Relaxed structures: Cc Ga2Se3(010) on F-43m GaAs(110)

1 cell of Ga2Se3(010) on 2 of GaAs(110), with [001] along [1-1-2]; the film is strained by +4.3% and +2.8% in the plane and −1.7% along its normal. The learned potential PET-MAD placed the film on the substrate, for up to three pairs of terminations. DFT then relaxed up to 6 Å on each side of the interface, with the rest of the substrate held and the rest of the film rigid, and the same atoms of each slab alone.

The interface (24 As, 40 Ga and 24 Se atoms), relaxed in r2SCAN+rVV10:
88
Lattice="3.9949 5.6497 0 -3.9949 5.6497 0 0 0 60.48" pbc="T T F"
As -0.008 1.229 7.587
As -0.008 6.878 7.587
Ga -2.005 8.071 8.256
Ga 1.99 8.071 8.256
Ga -0.001 0.015 9.74
Ga -0.001 5.665 9.74
As -2 4.246 9.84
As 1.995 4.246 9.84
As -0.001 1.387 11.806
As -0.001 7.037 11.806
Ga -1.998 8.46 11.838
Ga 1.997 8.46 11.838
Ga 0 0 13.819
As -1.998 4.237 13.819
As 1.997 4.237 13.819
Ga 0 5.65 13.819
As 0 1.412 15.817
Ga -1.997 2.825 15.817
Ga 1.997 2.825 15.817
As 0 7.062 15.817
Ga 0 0 17.814
As -1.998 4.237 17.814
As 1.997 4.237 17.814
Ga 0 5.65 17.814
As 0 1.412 19.812
Ga -1.997 2.825 19.812
Ga 1.997 2.825 19.812
As 0 7.062 19.812
Ga 0 0 21.809
As -1.998 4.237 21.809
As 1.997 4.237 21.809
Ga 0 5.65 21.809
As 0 1.412 23.807
Ga -1.997 2.825 23.807
Ga 1.997 2.825 23.807
As 0 7.062 23.807
As -1.996 4.239 25.799
As 1.999 4.225 25.812
Ga 0.009 5.646 25.797
Ga 3.989 5.647 25.803
As 0.023 1.418 27.803
As -0.019 7.067 27.789
Ga 1.998 8.442 27.77
Ga 2.002 2.89 27.873
Ga 0.149 5.531 29.678
Ga 3.856 5.524 29.692
As -1.991 4.259 29.752
As 1.996 4.029 30.017
Se 0.059 1.417 31.733
Se -0.067 7.069 31.678
Ga 1.986 8.408 31.652
Se 1.968 4.135 33.555
Ga -0.008 11.212 33.617
Se -1.992 4.13 33.731
Ga -0.02 5.676 33.654
Ga -1.859 8.302 35.521
Se -0.032 1.387 35.579
Se 0.095 7.014 35.589
Se -1.907 4.19 37.433
Se 1.947 4.226 37.407
Ga 0.12 11.128 37.497
Se -0.036 6.965 39.273
Ga 1.959 8.455 39.328
Ga 1.957 2.809 39.415
Se -0.034 1.313 39.472
Se -2.046 4.221 41.337
Se 2.086 4.192 41.312
Ga 0.117 5.479 41.25
Se -0.05 7.051 43.141
Se 0.09 1.365 43.166
Ga 2.117 8.303 43.23
Se 1.961 4.14 45.007
Ga -0.04 5.634 45.149
Ga 3.956 5.63 45.062
Se -2.031 4.138 45.206
Se 0.088 7.017 47.045
Ga -1.88 8.304 46.983
Se -0.049 1.396 47.07
Se -1.942 4.163 48.879
Se 1.948 4.232 48.868
Ga -3.872 5.496 48.988
Se -0.048 7.036 50.746
Ga 1.929 2.799 50.863
Ga -2.04 2.889 50.863
Se -0.05 1.333 50.958
Ga -0.082 5.159 52.255
Se 2.017 4.268 52.72
Se -2.066 4.15 52.888

The strained slab of Cc Ga2Se3(010) alone (16 Ga and 24 Se atoms), relaxed in r2SCAN+rVV10:
40
Lattice="3.9949 5.6497 0 -3.9949 5.6497 0 0 0 34.56" pbc="T T F"
Se -0.076 6.959 6.634
Se 0.01 1.418 6.795
Ga 1.908 7.965 7.262
Se 1.939 4.141 8.564
Ga 3.923 5.603 8.654
Ga -0.047 5.697 8.657
Se -2.048 4.188 8.772
Ga -1.881 8.3 10.531
Se -0.058 1.385 10.648
Se 0.053 6.971 10.639
Se 1.936 4.205 12.445
Se -1.919 4.168 12.471
Ga 0.108 11.106 12.534
Se -0.048 6.943 14.311
Ga 1.947 8.433 14.367
Se -0.046 1.291 14.51
Ga 1.945 2.787 14.453
Se 2.074 4.17 16.35
Ga 0.106 5.457 16.288
Se -2.058 4.199 16.375
Se 0.079 1.343 18.204
Se -0.062 7.029 18.179
Ga 2.106 8.281 18.268
Se 1.949 4.118 20.045
Ga 3.945 5.608 20.1
Se -2.043 4.115 20.244
Ga -0.052 5.612 20.187
Ga -1.892 8.282 22.021
Se -0.06 1.374 22.108
Se 0.076 6.995 22.083
Se -1.953 4.141 23.917
Se 1.936 4.21 23.906
Ga 0.111 11.124 24.026
Se -0.06 7.014 25.784
Ga 1.917 2.777 25.901
Ga 1.944 8.517 25.901
Se -0.061 1.311 25.996
Ga -0.094 5.137 27.293
Se 2.006 4.245 27.757
Se -2.078 4.128 27.926
